Relaxed structures: LaTa2Ru3

Films of LaTa2Ru3 with (110) faces were cut to different thicknesses. Each has the bulk's composition, and bare surfaces. Indices refer to the conventional cell of the ordered crystal (P4/mmm). The in-plane lattice was held at the bulk's, and all atoms relaxed.

The (110) surface of LaTa2Ru3 (P4/mmm), 4.4 Å film, relaxed in r2SCAN:
12
Lattice="10.8068 0 0 0 4.4611 0 0 0 15.2148" pbc="T T F"
La 0 2.231 6.161
Ta 3.768 2.231 6.537
Ta 7.039 2.231 6.537
Ru 2.358 0 6.673
Ru 5.403 0 6.662
Ru 8.449 0 6.673
Ru 2.358 2.231 8.542
Ru 8.449 2.231 8.542
Ru 5.403 2.231 8.553
Ta 3.768 0 8.678
Ta 7.039 0 8.678
La 0 0 9.054

The (110) surface of LaTa2Ru3 (P4/mmm), 4.4 Å film, relaxed in PBEsol:
12
Lattice="10.6867 0 0 0 4.4295 0 0 0 15.2148" pbc="T T F"
La 0 2.215 6.179
Ta 3.71 2.215 6.54
Ta 6.977 2.215 6.54
Ru 2.288 0 6.679
Ru 5.343 0 6.669
Ru 8.399 0 6.679
Ru 2.288 2.215 8.536
Ru 5.343 2.215 8.546
Ru 8.399 2.215 8.536
Ta 3.71 0 8.675
Ta 6.977 0 8.675
La 0 0 9.036

The (110) surface of LaTa2Ru3 (P4/mmm), 6.6 Å film, relaxed in r2SCAN:
18
Lattice="10.8068 0 0 0 4.4611 0 0 0 17.4296" pbc="T T F"
La 0 2.231 5.905
Ta 3.747 2.231 6.525
Ta 7.06 2.231 6.525
Ru 2.343 0 6.593
Ru 8.464 0 6.593
Ru 5.403 0 6.674
La 0 0 8.715
Ta 3.741 0 8.715
Ta 7.066 0 8.715
Ru 2.339 2.231 8.715
Ru 5.403 2.231 8.715
Ru 8.468 2.231 8.715
Ru 2.343 0 10.836
Ru 5.403 0 10.755
Ru 8.464 0 10.836
Ta 3.747 2.231 10.904
Ta 7.06 2.231 10.904
La 0 2.231 11.525

The (110) surface of LaTa2Ru3 (P4/mmm), 6.6 Å film, relaxed in PBEsol:
18
Lattice="10.6867 0 0 0 4.4295 0 0 0 17.4296" pbc="T T F"
La 0 2.215 5.942
Ta 3.689 2.215 6.538
Ta 6.998 2.215 6.538
Ru 2.272 0 6.611
Ru 8.415 0 6.611
Ru 5.343 0 6.684
La 0 0 8.715
Ta 3.688 0 8.715
Ta 6.999 0 8.715
Ru 2.265 2.215 8.715
Ru 5.343 2.215 8.715
Ru 8.422 2.215 8.715
Ru 5.343 0 10.746
Ru 2.272 0 10.819
Ru 8.415 0 10.819
Ta 3.689 2.215 10.891
Ta 6.998 2.215 10.891
La 0 2.215 11.487

The (110) surface of LaTa2Ru3 (P4/mmm), 8.9 Å film, relaxed in r2SCAN:
24
Lattice="10.8068 0 0 0 4.4611 0 0 0 19.6444" pbc="T T F"
La 0 2.231 5.833
Ta 3.758 2.231 6.516
Ta 7.049 2.231 6.516
Ru 2.347 0 6.589
Ru 8.46 0 6.589
Ru 5.403 0 6.695
La 0 0 8.577
Ta 3.729 0 8.689
Ta 7.078 0 8.689
Ru 2.328 2.231 8.682
Ru 5.403 2.231 8.733
Ru 8.479 2.231 8.682
Ru 5.403 0 10.911
Ru 2.328 0 10.963
Ru 8.479 0 10.963
Ta 3.729 2.231 10.956
Ta 7.078 2.231 10.956
La 0 2.231 11.068
Ru 5.403 2.231 12.95
Ta 3.758 0 13.129
Ta 7.049 0 13.129
Ru 2.347 2.231 13.055
Ru 8.46 2.231 13.055
La 0 0 13.811

The (110) surface of LaTa2Ru3 (P4/mmm), 8.9 Å film, relaxed in PBEsol:
24
Lattice="10.6867 0 0 0 4.4295 0 0 0 19.6444" pbc="T T F"
La 0 2.215 5.89
Ta 3.703 2.215 6.534
Ta 6.984 2.215 6.534
Ru 2.28 0 6.616
Ru 8.407 0 6.616
Ru 5.343 0 6.706
La 0 0 8.598
Ta 3.677 0 8.698
Ta 7.01 0 8.698
Ru 2.264 2.215 8.689
Ru 5.343 2.215 8.736
Ru 8.422 2.215 8.689
Ru 5.343 0 10.908
Ta 3.677 2.215 10.946
Ta 7.01 2.215 10.946
Ru 2.264 0 10.955
Ru 8.422 0 10.955
La 0 2.215 11.046
Ru 5.343 2.215 12.938
Ru 2.28 2.215 13.029
Ru 8.407 2.215 13.029
Ta 3.703 0 13.11
Ta 6.984 0 13.11
La 0 0 13.754
